Relaxed point defects in ZnInAlO4 (Cmcm)

Each is one defect in a periodic cell, named by the atoms that it adds and removes. Nearby atoms may have rearranged, and its site needn't be the most stable one. Unless it was free, the lattice is the bulk crystal's, which may come from another functional.

Cr in place of one Zn atom (Al12CrIn12O48Zn11, charge +2, atomic moments summing to 1.8 μB), loosely relaxed in r2SCAN:
84
Lattice="8.6564 -4.3984 0 0 8.7968 6.3475 0 -8.7968 6.3475" pbc="T T T"
O 4.433 -4.276 1.592
O 7.162 -4.254 1.59
Al 5.771 -3.093 1.59
Zn 2.855 -1.476 1.594
O 1.516 0.135 1.591
O 0.026 -2.166 3.034
O 5.844 -2.104 3.027
O 2.859 2.278 3.038
In 2.893 -4.408 3.17
In 0 -0.072 3.162
In 5.683 -0.009 3.229
O 0.018 2.253 3.152
O 5.806 -6.694 3.315
O 2.917 -2.287 3.324
O 4.446 -4.537 4.749
O 7.155 -4.514 4.734
O 1.502 -0.119 4.734
O 7.291 -0.132 4.729
O 1.37 4.267 4.735
O 7.289 -8.929 4.803
Zn 8.655 -7.355 4.764
Zn 2.893 -7.346 4.754
Al 0.003 -5.674 4.775
Al 5.803 -5.725 4.759
O 1.371 -4.529 4.796
Zn 5.765 -2.948 4.754
Al 2.853 -1.329 4.781
O 4.211 -0.142 4.8
Zn 2.891 1.447 4.775
Al 0.003 3.122 4.764
Al 5.802 3.07 4.773
O 4.447 4.259 4.785
Zn 0.001 5.845 4.765
O 5.784 -6.695 6.224
O 2.816 -2.307 6.236
O 8.647 -2.278 6.172
O 5.803 2.1 6.216
O 2.917 6.509 6.21
In 5.685 -8.807 6.303
In 2.959 -4.411 6.311
In -0.001 0.013 6.348
O 0.019 -6.545 6.381
In 5.774 -0.013 6.364
In 2.893 4.389 6.362
In 0 8.723 6.367
O 5.844 -10.903 6.5
O 2.861 -6.518 6.492
O 8.634 -6.509 6.479
O 5.74 -2.129 6.481
O 2.887 2.28 6.488
O 0.028 6.629 6.498
Cr 8.618 -10.109 7.94
O 7.399 -8.757 7.942
O 4.25 -8.677 7.939
Al 2.893 -7.491 7.938
Zn 5.781 -5.838 7.939
O 1.236 -4.384 7.941
O 4.397 -4.277 7.94
O 7.126 -4.263 7.939
Al 5.764 -3.08 7.938
Al 0.009 -3.008 7.938
Zn 2.914 -1.429 7.943
O 1.516 0.138 7.939
O 4.24 0.126 7.939
O 7.304 0.078 7.94
Al 2.887 1.317 7.939
Zn 0.013 2.913 7.943
Zn 5.761 2.932 7.938
O 1.367 4.486 7.94
Al 0.002 5.657 7.94
O 8.634 -6.509 9.397
O 5.738 -2.128 9.395
O 2.885 2.281 9.389
In 0.001 0.014 9.532
In 5.774 -0.011 9.516
In 2.962 -4.412 9.569
O 2.818 -2.307 9.649
O 5.783 -6.695 9.655
O 8.646 -2.278 9.713
O 7.154 -4.516 11.143
Zn 5.768 -2.949 11.12
Al 2.856 -1.328 11.103
O 1.504 -0.118 11.145
O 4.211 -0.139 11.081

Cr in place of one Zn atom (Al12CrIn12O48Zn11, atomic moments summing to 3.4 μB), loosely relaxed in r2SCAN:
84
Lattice="8.6564 -4.3984 0 0 8.7968 6.3475 0 -8.7968 6.3475" pbc="T T T"
O 4.426 -4.265 1.584
O 7.16 -4.22 1.585
Al 5.768 -3.069 1.585
Zn 2.878 -1.433 1.585
O 1.502 0.177 1.583
O 0.004 -2.11 3.033
O 5.771 -2.12 3.044
O 2.89 2.279 3.041
In 2.895 -4.39 3.169
In 0.002 -0.004 3.204
In 5.783 -0.003 3.171
O 5.775 -6.665 3.304
O 2.889 -2.269 3.303
O 0.004 2.11 3.423
O 7.298 -8.911 4.73
Al 0.001 -5.692 4.689
O 1.361 -4.512 4.731
Zn 2.879 -7.348 4.753
Al 5.763 -5.713 4.763
O 4.411 -4.522 4.763
O 7.128 -4.538 4.773
Zn 5.781 -2.951 4.767
Zn 0 -2.939 4.762
Al 2.896 -1.315 4.761
O 1.532 -0.139 4.774
O 4.247 -0.125 4.759
O 7.298 -0.115 4.786
Zn 2.878 1.448 4.762
Al 0.001 3.104 4.826
Al 5.764 3.084 4.754
O 1.36 4.284 4.786
O 4.412 4.274 4.755
Zn 0 5.856 4.753
O 8.654 -11.085 6.092
O 5.766 -6.682 6.208
O 2.888 -2.283 6.207
O -0.001 2.107 6.245
O 5.773 2.132 6.213
O 2.886 6.529 6.214
In 5.785 -8.799 6.346
In 5.765 0.009 6.349
In 2.895 4.407 6.347
In 2.872 -4.401 6.35
In 0.001 -0.014 6.359
O 5.77 -10.916 6.476
O 2.887 -6.518 6.475
O 0 -2.138 6.495
O 5.771 -2.113 6.487
O 2.887 2.286 6.483
O 0.003 6.686 6.482
Cr 8.655 -10.441 7.931
O 4.236 -8.668 7.932
O 7.29 -8.703 7.933
Al 2.896 -7.469 7.932
Al 8.655 -7.532 7.933
Zn 5.773 -5.849 7.933
O 1.363 -4.303 7.933
O 4.414 -4.27 7.933
O 7.123 -4.277 7.931
Al 5.771 -3.084 7.933
Zn 2.885 -1.451 7.932
O 1.534 0.122 7.932
O 4.24 0.133 7.932
O 7.298 0.145 7.932
Al 2.881 1.318 7.931
Zn 0.002 2.971 7.931
Zn 5.78 2.963 7.932
O 1.365 4.542 7.931
Al 0.003 5.721 7.931
O 8.655 -6.535 9.369
O 5.771 -2.113 9.38
O 2.888 2.285 9.379
In 2.872 -4.401 9.516
In 0 -0.014 9.504
In 5.765 0.009 9.515
O 0.002 2.108 9.618
O 5.768 -6.683 9.656
O 2.89 -2.282 9.657
O 7.128 -4.537 11.09
Zn 5.783 -2.951 11.1
Al 2.896 -1.314 11.104
O 1.531 -0.139 11.09
O 4.247 -0.124 11.106
In 0.002 -0.005 12.66

Cr in place of one Zn atom (Al12CrIn12O48Zn11, charge -1, atomic moments summing to 4.1 μB), loosely relaxed in r2SCAN:
84
Lattice="8.6564 -4.3984 0 0 8.7968 6.3475 0 -8.7968 6.3475" pbc="T T T"
O 4.424 -4.263 1.583
O 7.151 -4.232 1.585
Al 5.771 -3.071 1.585
Zn 2.882 -1.429 1.585
O 1.507 0.173 1.584
O 0 -2.112 3.033
O 5.764 -2.121 3.042
O 2.89 2.278 3.04
In 2.897 -4.388 3.168
In 0.002 -0.002 3.201
In 5.785 -0.001 3.173
O 5.769 -6.664 3.306
O 2.885 -2.267 3.304
O 8.653 -2.289 3.435
O 7.3 -8.911 4.728
Al 0.003 -5.688 4.685
O 1.361 -4.511 4.73
Zn 2.879 -7.349 4.754
Al 5.764 -5.712 4.762
O 4.413 -4.523 4.762
O 7.128 -4.538 4.772
Zn 5.782 -2.953 4.766
Zn 0 -2.94 4.762
Al 2.895 -1.312 4.758
O 1.531 -0.138 4.772
O 4.245 -0.124 4.759
O 7.298 -0.115 4.788
Zn 2.879 1.448 4.763
Al 0.001 3.107 4.831
Al 5.764 3.085 4.755
O 1.359 4.284 4.787
O 4.413 4.273 4.754
Zn 0 5.855 4.752
O 8.655 -11.085 6.08
O 5.772 -6.679 6.207
O 2.893 -2.277 6.204
O 0.001 2.109 6.249
O 5.769 2.132 6.211
O 2.885 6.53 6.213
In 5.785 -8.797 6.345
In 2.874 -4.399 6.348
In 5.762 0.009 6.348
In 2.896 4.409 6.347
In 0 -0.015 6.357
O 5.767 -10.917 6.476
O 2.893 -6.519 6.476
O 0.002 -2.141 6.498
O 5.775 -2.115 6.487
O 2.885 2.284 6.486
O 0.002 6.685 6.482
Cr 8.638 -10.469 7.932
O 4.239 -8.665 7.933
O 7.298 -8.711 7.932
Al 2.896 -7.47 7.932
Zn 5.772 -5.847 7.932
O 1.375 -4.293 7.933
O 4.417 -4.269 7.932
O 7.124 -4.277 7.932
Al 0.004 -3.141 7.932
Al 5.773 -3.086 7.932
Zn 2.883 -1.45 7.932
O 1.534 0.122 7.931
O 4.239 0.134 7.933
O 7.296 0.148 7.931
Al 2.88 1.316 7.932
Zn -0.001 2.978 7.931
Zn 5.78 2.965 7.932
O 1.361 4.544 7.932
Al 0.002 5.722 7.931
O 0 -2.14 9.366
O 5.775 -2.115 9.378
O 2.885 2.284 9.379
In 2.873 -4.4 9.517
In -0.001 -0.015 9.506
In 5.762 0.009 9.517
O 0.004 2.11 9.615
O 5.771 -6.679 9.657
O 2.894 -2.278 9.659
O 7.127 -4.538 11.093
Zn 5.781 -2.953 11.1
Al 2.895 -1.312 11.105
O 1.531 -0.138 11.09
O 4.246 -0.125 11.107
In 0.002 -0.003 12.664

Cr in place of one Zn atom (Al12CrIn12O48Zn11, charge +3, atomic moments summing to 0.9 μB), loosely relaxed in r2SCAN:
84
Lattice="8.6564 -4.3984 0 0 8.7968 6.3475 0 -8.7968 6.3475" pbc="T T T"
O 4.45 -4.268 1.585
O 7.188 -4.252 1.583
Al 5.792 -3.095 1.582
Zn 2.854 -1.481 1.587
O 1.496 0.137 1.583
O 0.04 -2.199 3.023
O 5.879 -2.102 3.022
O 2.807 2.282 3.031
O 0.005 2.346 3.095
In 2.903 -4.408 3.156
In 0 -0.125 3.153
In 5.665 -0.006 3.23
O 5.818 -6.696 3.307
O 2.935 -2.285 3.317
Zn 2.888 -7.351 4.741
Al 5.808 -5.726 4.749
Al 0.002 -5.631 4.74
O 4.454 -4.536 4.737
O 7.163 -4.513 4.716
O 1.493 -0.116 4.715
O 7.281 -0.115 4.718
O 1.38 4.281 4.724
Zn 0.002 5.85 4.745
O 7.282 -8.913 4.798
O 1.38 -4.515 4.792
Zn 0.001 -2.947 4.764
Zn 5.769 -2.949 4.751
Al 2.849 -1.328 4.776
O 4.203 -0.139 4.795
Zn 2.887 1.449 4.773
Al 5.807 3.068 4.771
Al 0.001 3.168 4.779
O 4.455 4.26 4.781
O 8.647 -2.27 6.149
O 5.765 -6.693 6.22
O 2.799 -2.307 6.231
O 5.817 2.1 6.214
O 2.934 6.513 6.205
In 5.666 -8.805 6.286
In 2.985 -4.405 6.296
In -0.001 0.025 6.339
O 0.01 -6.449 6.426
In 5.767 -0.01 6.362
In 2.902 4.39 6.361
In 0.001 8.667 6.362
O 5.884 -10.899 6.491
O 2.81 -6.516 6.481
O 8.619 -6.498 6.468
O 5.735 -2.128 6.471
O 2.889 2.285 6.479
O 0.042 6.593 6.489
Cr 8.641 -10.071 7.934
O 7.424 -8.768 7.934
O 4.241 -8.671 7.931
Al 2.876 -7.492 7.931
Zn 5.792 -5.83 7.934
O 1.217 -4.384 7.931
O 4.396 -4.28 7.932
O 7.127 -4.257 7.932
Al 5.764 -3.075 7.932
Al 0.005 -2.978 7.93
Zn 2.911 -1.419 7.935
O 1.51 0.146 7.932
O 4.235 0.127 7.932
O 7.304 0.056 7.933
Al 2.886 1.322 7.93
Zn 0.013 2.9 7.934
Zn 5.754 2.927 7.934
O 1.375 4.466 7.933
Al 0.005 5.626 7.931
O 8.618 -6.496 9.391
O 5.734 -2.128 9.392
O 2.889 2.284 9.383
In 0.001 0.024 9.526
In 5.768 -0.011 9.503
O 5.762 -6.693 9.647
In 2.987 -4.405 9.569
O 2.803 -2.307 9.637
O 8.647 -2.272 9.718
O 7.163 -4.516 11.147
Zn 5.772 -2.952 11.11
Al 2.852 -1.329 11.093
O 1.495 -0.118 11.149
O 4.205 -0.138 11.07

Cr in place of one Zn atom (Al12CrIn12O48Zn11, charge +3, atomic moments summing to 0.9 μB), loosely relaxed in HSE06:
84
Lattice="8.6564 -4.3984 0 0 8.7968 6.3475 0 -8.7968 6.3475" pbc="T T T"
O 4.451 -4.258 1.584
O 7.197 -4.239 1.584
Al 5.794 -3.08 1.582
Zn 2.853 -1.477 1.587
O 1.486 0.144 1.584
O 0.033 -2.213 3.019
O 5.873 -2.091 3.021
O 2.811 2.288 3.033
In 8.654 -4.547 3.15
O 0.007 2.4 3.057
In 2.904 -4.408 3.151
In 5.647 -0.011 3.234
O 5.815 -6.705 3.306
O 2.924 -2.293 3.319
Zn 2.885 -7.356 4.739
Al 5.811 -5.737 4.748
Al 0.002 -5.619 4.737
O 4.458 -4.545 4.734
O 7.17 -4.525 4.712
Zn 5.772 -2.955 4.746
O 1.486 -0.129 4.709
O 7.274 -0.12 4.719
O 1.386 4.277 4.723
Zn 0 5.842 4.74
O 7.275 -8.916 4.797
O 1.385 -4.519 4.793
Zn 0.001 -2.953 4.771
Al 2.845 -1.34 4.777
O 4.198 -0.149 4.801
Zn 2.884 1.441 4.774
Al 5.81 3.059 4.773
Al 0.001 3.177 4.781
O 4.458 4.252 4.783
O 8.649 -2.277 6.135
O 5.773 -6.704 6.218
O 2.803 -2.32 6.231
O 5.813 2.092 6.215
O 2.924 6.504 6.202
In 5.648 -8.809 6.282
In 2.999 -4.414 6.293
In 0.001 0.028 6.335
In 5.768 -0.015 6.362
In 8.655 4.246 6.366
In 2.904 4.389 6.364
O 5.876 -10.888 6.491
O 2.812 -6.509 6.481
O 8.625 -6.482 6.47
O 0.007 -6.395 6.462
O 5.738 -2.126 6.471
O 2.891 2.289 6.482
O 0.035 6.582 6.492
Cr 8.643 -10.021 7.933
O 7.433 -8.757 7.932
O 4.235 -8.661 7.931
Al 2.87 -7.479 7.93
Zn 5.796 -5.83 7.935
O 1.21 -4.371 7.932
O 4.399 -4.275 7.933
O 7.135 -4.249 7.932
Al 5.769 -3.071 7.931
Al 0.006 -2.958 7.93
Zn 2.917 -1.421 7.935
O 7.302 0.047 7.932
O 4.239 0.129 7.932
O 1.506 0.152 7.933
Al 2.888 1.324 7.931
Zn 0.021 2.894 7.934
Zn 5.743 2.935 7.934
O 1.38 4.464 7.932
Al 0.004 5.613 7.93
O 8.624 -6.482 9.389
O 5.737 -2.125 9.39
O 2.89 2.289 9.38
In 0.002 0.027 9.531
In 5.768 -0.014 9.501
In 2.999 -4.415 9.572
O 2.805 -2.321 9.638
O 5.771 -6.704 9.651
O 8.649 -2.278 9.732
Zn 5.775 -2.955 11.114
Al 2.846 -1.341 11.091
O 4.199 -0.148 11.064
O 7.169 -4.527 11.152
O 1.487 -0.129 11.156

Cr in place of one Zn atom (Al12CrIn12O48Zn11, charge +2, atomic moments summing to 1.8 μB), loosely relaxed in HSE06:
84
Lattice="8.6564 -4.3984 0 0 8.7968 6.3475 0 -8.7968 6.3475" pbc="T T T"
O 4.428 -4.27 1.592
O 7.165 -4.248 1.592
Al 5.769 -3.088 1.59
Zn 2.855 -1.472 1.594
O 1.511 0.14 1.592
O 0.021 -2.162 3.031
O 5.831 -2.101 3.028
O 2.865 2.281 3.038
O 0.014 2.269 3.136
In 2.891 -4.408 3.171
In 0 -0.075 3.163
In 5.683 -0.011 3.228
O 5.8 -6.702 3.317
O 2.911 -2.295 3.326
O 7.158 -4.522 4.733
O 1.5 -0.125 4.732
O 7.285 -0.134 4.731
O 1.374 4.265 4.736
O 7.286 -8.931 4.8
Zn 2.894 -7.355 4.752
Zn 8.655 -7.357 4.766
Al 0.002 -5.673 4.781
Al 5.804 -5.732 4.76
O 1.374 -4.532 4.795
O 4.444 -4.546 4.75
Zn 5.764 -2.955 4.756
Al 2.853 -1.336 4.779
O 4.213 -0.15 4.798
Zn 2.893 1.441 4.777
Al 0.002 3.124 4.753
Al 5.803 3.064 4.775
O 4.444 4.251 4.781
Zn -0.001 5.838 4.764
O 5.789 -6.702 6.223
O 2.821 -2.314 6.233
O 8.65 -2.283 6.158
O 5.799 2.095 6.217
O 2.909 6.502 6.209
In 5.684 -8.808 6.303
In 2.96 -4.414 6.311
In 0 0.016 6.347
O 0.014 -6.529 6.397
In 5.776 -0.013 6.362
In 2.891 4.389 6.361
In -0.001 8.721 6.369
O 5.832 -10.899 6.5
O 2.866 -6.515 6.491
O 8.64 -6.498 6.483
O 5.744 -2.124 6.484
O 2.888 2.285 6.491
O 0.022 6.633 6.5
Cr 8.628 -10.087 7.94
O 7.408 -8.756 7.94
O 4.251 -8.67 7.939
Al 2.891 -7.485 7.938
Zn 5.783 -5.834 7.941
O 1.233 -4.378 7.939
O 4.395 -4.273 7.939
O 7.129 -4.256 7.94
Al 5.765 -3.076 7.939
Al 0.009 -3.001 7.938
Zn 2.916 -1.427 7.942
O 1.513 0.144 7.939
O 4.244 0.129 7.939
O 7.303 0.079 7.94
Al 2.888 1.319 7.938
Zn 0.017 2.913 7.941
Zn 5.756 2.938 7.941
O 1.37 4.491 7.94
Al 0.002 5.659 7.94
O 8.639 -6.499 9.395
O 5.742 -2.123 9.393
O 2.887 2.285 9.386
In 0.001 0.015 9.533
In 5.776 -0.013 9.517
In 2.961 -4.415 9.568
O 2.822 -2.315 9.649
O 5.788 -6.703 9.659
O 8.65 -2.284 9.724
O 7.158 -4.523 11.147
Zn 5.766 -2.955 11.119
Al 2.853 -1.337 11.102
O 1.5 -0.125 11.149
O 4.212 -0.15 11.082

Cr in place of one Zn atom (Al12CrIn12O48Zn11, charge +1, atomic moments summing to 2.7 μB), loosely relaxed in HSE06:
84
Lattice="8.6564 -4.3984 0 0 8.7968 6.3475 0 -8.7968 6.3475" pbc="T T T"
O 4.425 -4.273 1.592
O 7.169 -4.21 1.592
Al 5.755 -3.08 1.59
Zn 2.857 -1.448 1.593
O 1.51 0.181 1.591
O 0.014 -2.111 3.033
O 5.805 -2.114 3.037
O 2.879 2.28 3.037
In 2.892 -4.4 3.172
In 0.003 -0.01 3.195
In 5.746 -0.016 3.207
O 5.788 -6.684 3.317
O 2.904 -2.284 3.318
O 0.009 2.187 3.323
Al 0.001 -5.688 4.726
O 7.291 -8.921 4.759
Zn 2.888 -7.357 4.754
Al 5.785 -5.728 4.77
O 1.367 -4.521 4.758
O 4.426 -4.541 4.763
O 7.143 -4.534 4.765
Zn 5.77 -2.958 4.768
Zn -0.001 -2.946 4.759
Al 2.874 -1.331 4.777
O 1.516 -0.136 4.765
O 4.232 -0.143 4.782
O 7.291 -0.124 4.774
Zn 2.887 1.44 4.772
Al 0.001 3.109 4.813
Al 5.785 3.069 4.764
O 1.367 4.274 4.774
O 4.426 4.257 4.769
Zn 0.001 5.851 4.771
O 5.784 -6.705 6.222
O 0.012 -6.607 6.216
O 2.847 -2.31 6.224
O 8.648 -2.293 6.223
O 5.787 2.113 6.216
O 2.903 6.514 6.214
In 5.747 -8.814 6.326
In 2.907 -4.414 6.329
In 8.655 -4.405 6.364
In 5.768 0 6.365
In 2.892 4.397 6.359
O 5.806 -10.912 6.491
O 2.884 -6.517 6.49
O 8.646 -6.531 6.499
O 5.751 -2.115 6.49
O 2.884 2.288 6.49
O 0.016 6.688 6.497
Cr 8.65 -10.259 7.945
O 7.376 -8.796 7.941
O 4.262 -8.676 7.939
Al 2.919 -7.482 7.937
Zn 5.77 -5.84 7.94
O 1.273 -4.403 7.94
O 4.392 -4.271 7.939
O 7.116 -4.273 7.94
Al -0.001 -3.09 7.938
Al 5.762 -3.08 7.938
Zn 2.904 -1.438 7.94
O 1.523 0.126 7.939
O 4.238 0.133 7.939
O 7.301 0.129 7.939
Al 2.878 1.321 7.938
Zn 0.007 2.953 7.944
Zn 5.781 2.953 7.94
O 1.365 4.53 7.939
Al 0.003 5.711 7.938
O 8.644 -6.532 9.378
O 5.749 -2.114 9.385
O 2.882 2.288 9.385
In -0.001 -0.008 9.515
In 5.768 0.001 9.514
In 2.908 -4.414 9.55
O 5.781 -6.705 9.66
O 2.847 -2.31 9.656
O 8.648 -2.294 9.664
O 7.143 -4.534 11.114
Zn 5.771 -2.958 11.106
Al 2.875 -1.331 11.104
O 1.517 -0.136 11.114
O 4.233 -0.143 11.097
In 0.004 -0.008 12.684

Cr in place of one Zn atom (Al12CrIn12O48Zn11, atomic moments summing to 3.5 μB), loosely relaxed in HSE06:
84
Lattice="8.6564 -4.3984 0 0 8.7968 6.3475 0 -8.7968 6.3475" pbc="T T T"
O 4.42 -4.265 1.585
O 7.157 -4.213 1.584
Al 5.761 -3.068 1.585
Zn 2.879 -1.429 1.585
O 1.502 0.185 1.584
O 0.003 -2.106 3.031
O 5.774 -2.11 3.036
O 2.885 2.29 3.032
In 2.892 -4.389 3.173
In 0.001 -0.01 3.197
In 5.778 0.002 3.175
O 5.775 -6.672 3.308
O 2.889 -2.274 3.305
O 0.002 2.103 3.419
O 7.298 -8.918 4.738
Al 0 -5.702 4.693
O 1.359 -4.521 4.739
Zn 2.876 -7.347 4.755
Al 5.766 -5.717 4.763
O 4.414 -4.526 4.758
O 7.13 -4.539 4.771
Zn 5.782 -2.95 4.765
Zn 0.001 -2.944 4.76
Al 2.894 -1.319 4.76
O 1.53 -0.141 4.77
O 4.245 -0.126 4.76
O 7.298 -0.122 4.78
Zn 2.875 1.449 4.76
Al 0.001 3.094 4.824
Al 5.765 3.08 4.756
O 1.359 4.276 4.778
O 4.413 4.272 4.76
Zn 0.001 5.853 4.753
O 8.654 -11.092 6.098
O 5.766 -6.688 6.206
O 2.89 -2.287 6.204
O 0 2.102 6.244
O 5.773 2.125 6.211
O 2.887 6.523 6.212
In 5.778 -8.795 6.341
In 2.882 -4.394 6.342
In 5.765 0.008 6.349
In 2.891 4.407 6.344
In 0.001 -0.013 6.358
O 5.773 -10.907 6.481
O 2.883 -6.507 6.483
O 0 -2.132 6.496
O 5.773 -2.107 6.489
O 2.886 2.292 6.486
O 0.004 6.69 6.484
O 4.242 -8.668 7.932
O 7.29 -8.695 7.931
Al 2.902 -7.47 7.931
Cr -0.001 -6.052 7.932
Zn 5.773 -5.847 7.934
O 1.366 -4.297 7.931
O 4.413 -4.268 7.932
O 7.124 -4.275 7.933
Al 0 -3.126 7.932
Al 5.771 -3.08 7.933
Zn 2.887 -1.451 7.932
O 1.532 0.123 7.932
O 4.242 0.137 7.932
O 7.299 0.148 7.932
Al 2.88 1.321 7.932
Zn 0.001 2.971 7.932
Zn 5.779 2.965 7.933
O 1.365 4.545 7.932
Al 0.004 5.726 7.931
O 0 -2.131 9.367
O 5.773 -2.107 9.377
O 2.886 2.292 9.377
In 2.882 -4.394 9.52
In 0.001 -0.012 9.508
In 5.765 0.008 9.516
O 0.002 2.102 9.62
O 5.766 -6.688 9.661
O 2.891 -2.288 9.66
O 7.129 -4.539 11.094
Zn 5.783 -2.95 11.1
Al 2.894 -1.319 11.104
O 1.53 -0.141 11.094
O 4.245 -0.126 11.105
In 0.002 -0.01 12.665

Mo in place of one In atom (Al12In11MoO48Zn12, charge +3), loosely relaxed in r2SCAN:
84
Lattice="8.6564 -4.3984 0 0 8.7968 6.3475 0 -8.7968 6.3475" pbc="T T T"
O 7.29 -4.216 1.379
O 1.38 0.182 1.376
Al 5.814 -3.098 1.548
O 4.468 -4.28 1.575
Zn 3.117 -1.551 1.6
O 5.794 -2.134 2.992
O 2.846 2.26 3.011
O 8.652 -6.482 3.055
In 2.863 -4.388 3.177
In 0.01 -0.007 3.243
In 5.783 0.004 3.182
O 5.763 -6.692 3.335
O 2.884 -2.279 3.319
O 8.652 -2.311 3.278
Al 8.655 -10.137 4.718
Zn 3.164 -7.205 4.745
O 4.392 -4.537 4.748
O 7.119 -4.506 4.748
Zn 5.732 -2.94 4.738
O 4.266 -0.131 4.748
Zn 2.904 1.447 4.749
Al 0.01 3.057 4.748
O 7.296 -8.967 4.777
Al 5.781 -5.692 4.768
O 1.335 -4.552 4.771
Zn 0.005 -2.964 4.777
Al 2.897 -1.306 4.771
O 1.545 -0.116 4.751
O 7.326 -0.129 4.763
Zn 8.651 1.408 4.751
Al 5.794 3.071 4.796
O 1.36 4.273 4.759
O 4.464 4.273 4.767
O 8.64 -11.268 6.152
O 5.672 -6.675 6.207
O 2.87 -2.266 6.221
O 0.054 2.105 6.204
O 5.885 2.099 6.231
O 2.862 6.5 6.224
In 5.782 -8.771 6.349
In 2.884 -4.366 6.348
In 0 -0.001 6.345
In 5.773 -0.033 6.343
In 2.875 4.37 6.342
Mo 0.001 8.793 6.347
O 5.795 -10.902 6.465
O 2.772 -6.5 6.457
O 8.6 -6.507 6.485
O 5.784 -2.134 6.469
O 2.984 2.274 6.482
O 0.016 6.865 6.538
O 4.193 -8.673 7.924
O 7.297 -8.675 7.931
Al 2.863 -7.471 7.894
Al 8.646 -7.457 7.942
Zn 0.006 -5.809 7.94
Zn 5.752 -5.849 7.941
O 1.329 -4.272 7.927
O 4.39 -4.271 7.942
O 7.109 -4.285 7.937
Al 5.758 -3.095 7.918
Zn 8.652 -1.438 7.912
O 1.538 0.107 7.942
O 4.264 0.136 7.943
O 7.322 0.15 7.919
Al 2.877 1.293 7.922
Zn 5.508 2.811 7.943
O 1.36 4.565 7.914
Zn 2.924 -1.461 7.952
Al 0.002 5.736 7.971
In 8.645 -4.396 9.444
O 0.004 -2.09 9.413
O 5.773 -2.122 9.37
O 2.895 2.292 9.355
In 2.874 -4.404 9.509
In 5.794 -0.012 9.512
O 0.004 2.08 9.636
O 5.81 -6.66 9.679
O 2.861 -2.265 9.698
Zn 5.556 -2.856 11.089
Al 2.844 -1.302 11.143
O 4.19 -0.12 11.115
O 7.276 -4.579 11.315
O 1.364 -0.186 11.314

Mo in place of one In atom (Al12In11MoO48Zn12, charge +1, atomic moments summing to 1.9 μB), loosely relaxed in r2SCAN:
84
Lattice="8.6564 -4.3984 0 0 8.7968 6.3475 0 -8.7968 6.3475" pbc="T T T"
O 7.175 -4.263 1.494
O 1.483 0.135 1.496
O 4.44 -4.281 1.586
Al 5.784 -3.085 1.563
Zn 2.924 -1.468 1.592
O 0.001 -2.106 3.038
O 5.789 -2.127 3.016
O 2.868 2.272 3.021
In 2.882 -4.399 3.174
In 0 0.002 3.181
In 5.776 -0.001 3.174
O 5.78 -6.683 3.319
O 2.881 -2.284 3.313
O 0.001 2.111 3.303
Al 8.652 -10.13 4.749
Zn 5.767 -2.948 4.748
O 1.532 -0.126 4.749
Zn 2.889 1.445 4.748
O 7.295 -8.951 4.774
Zn 8.653 -7.361 4.759
Zn 2.92 -7.324 4.752
Al 5.769 -5.707 4.765
O 1.347 -4.55 4.772
O 4.408 -4.525 4.755
O 7.125 -4.523 4.751
Al 2.887 -1.313 4.763
O 4.25 -0.133 4.752
O 7.312 -0.122 4.764
Al 0.006 3.078 4.76
Al 5.785 3.076 4.779
O 1.36 4.277 4.765
O 4.439 4.271 4.756
Zn 0.002 5.837 4.756
O 8.646 -11.187 6.197
O 5.741 -6.675 6.214
O 2.879 -2.274 6.214
O 0.016 2.115 6.211
O 5.819 2.104 6.219
O 2.871 6.502 6.219
In 5.757 -8.785 6.346
In 2.893 -4.385 6.347
In 0 -0.001 6.345
In 5.764 -0.015 6.344
In 2.901 4.384 6.343
O 5.785 -10.903 6.47
O 2.838 -6.504 6.471
O 8.642 -6.516 6.478
O 5.778 -2.126 6.476
O 2.916 2.273 6.475
O 0.01 6.786 6.493
O 4.219 -8.671 7.934
O 7.296 -8.677 7.925
Al 2.871 -7.477 7.911
Al 8.651 -7.478 7.93
Zn -0.001 -5.84 7.934
Zn 5.767 -5.847 7.942
O 1.344 -4.278 7.927
O 4.407 -4.268 7.939
O 7.125 -4.276 7.942
Al 5.771 -3.088 7.927
Zn 2.889 -1.452 7.943
O 1.532 0.123 7.939
O 4.249 0.125 7.936
O 7.31 0.149 7.918
Al 2.888 1.307 7.925
Zn 5.738 2.923 7.939
Zn 0.003 2.959 7.93
O 1.362 4.55 7.915
Al 0.005 5.729 7.941
O 8.655 -6.512 9.387
O 5.776 -2.117 9.377
O 2.877 2.282 9.372
In 2.882 -4.4 9.516
In 0.001 -0.004 9.509
In 5.774 -0.002 9.517
O 5.788 -6.673 9.669
O 2.867 -2.274 9.674
O 8.655 -2.295 9.651
Zn 5.74 -2.934 11.098
Al 2.873 -1.316 11.127
O 4.218 -0.12 11.104
O 7.174 -4.536 11.194
O 1.482 -0.138 11.196
Mo 0.001 -0.001 12.693
